Relaxed crystal structures

Ti6GeTe2 (P-62m), relaxed in PBEsol:
{"group": "P-62m", "cell": {"a": 7.019, "c": 3.674}, "sites": [["Ti", "3f", 0.243, 0, 0], ["Ti", "3g", 0.6059, 0, 0.5], ["Ge", "1b", 0, 0, 0.5], ["Te", "2c", "1/3", "2/3", 0]]}

Ti6RhGe (F4132), relaxed in PBEsol:
{"group": "F4_132", "cell": {"a": 9.94}, "sites": [["Ti", "48g", 0.125, -0.0033, 0.2533], ["Ge", "8a", 0, 0, 0], ["Rh", "8b", 0.5, 0.5, 0.5]]}
